Relaxed structures from a DFT study of the aqueous cleavage of the Si-F bond of SiH(SiH3)2-F (a cluster model of silicon after a halogen's etch) by OH⁻; 3 further explicit waters

They can include metastable forms and fragments. Learned potentials proposed many of the starting structures.

The reactants' complex (1 F, 14 H, 4 O and 3 Si atoms, charge -1, singlet), relaxed in B3LYP-D4 in a continuum of water:
22
pbc="F F F"
Si -0.592 -1.981 -2.014
Si 0.068 0.253 -1.729
Si -1.666 1.792 -1.364
F 0.699 0.689 -3.218
O 1.562 -1.939 1.556
O 2.419 0.225 2.801
O -0.73 -0.425 0.597
O 0.201 1.322 2.338
H 0.288 -2.906 -1.253
H -1.99 -2.17 -1.547
H -0.531 -2.367 -3.451
H 1.242 0.442 -0.847
H -2.945 1.079 -1.107
H -1.861 2.67 -2.551
H -1.371 2.662 -0.194
H 1.934 -1.124 2.027
H 1.161 0.915 2.524
H 3.122 0.658 2.295
H -1.656 -0.626 0.798
H 0.731 -1.611 1.165
H -0.439 0.266 1.27
H 0.352 2.174 1.903

The products' complex (1 F, 14 H, 4 O and 3 Si atoms, charge -1, singlet), relaxed in B3LYP-D4 in a continuum of water:
22
pbc="F F F"
Si -0.803 2.233 -2.082
Si 0.59 0.428 -1.493
Si 1.747 0.927 0.499
F -1.76 -1.227 0.602
O 0.014 -2.355 2.136
O -0.248 -1.002 -1.381
O -2.316 1.049 1.757
O 1.339 -3.091 -0.238
H -1.807 2.511 -1.021
H -1.535 1.958 -3.349
H 0.019 3.46 -2.275
H 1.589 0.242 -2.581
H 0.8 1.104 1.633
H 2.506 2.197 0.333
H 2.708 -0.148 0.865
H -1.467 1.51 1.822
H 0.475 -1.642 2.603
H -0.898 -1.091 -0.601
H -2.097 0.188 1.309
H -0.69 -1.898 1.597
H 0.855 -2.447 -0.793
H 0.979 -2.907 0.658

An intermediate (1 F, 14 H, 4 O and 3 Si atoms, charge -1, singlet), relaxed in B3LYP-D4 in a continuum of water:
22
pbc="F F F"
Si -0.195 -0.587 -1.827
Si -0.842 -0.26 0.415
Si -2.937 -1.137 1.025
F -0.197 -2.04 0.659
O 3.041 0.831 0.042
O 2.509 -1.801 0.944
O 1.037 2.724 -0.166
O -1.304 1.479 0.279
H -0.932 -1.739 -2.425
H 1.255 -0.905 -1.971
H -0.462 0.586 -2.713
H 0.13 0.11 1.475
H -2.942 -1.607 2.443
H -3.299 -2.321 0.193
H -4.064 -0.166 0.898
H 3.376 0.749 -0.864
H 2.303 1.487 -0.024
H 1.54 -1.935 0.854
H 2.659 -0.882 0.634
H 1.158 3.399 0.518
H 0.135 2.334 0.008
H -1.968 1.68 -0.398
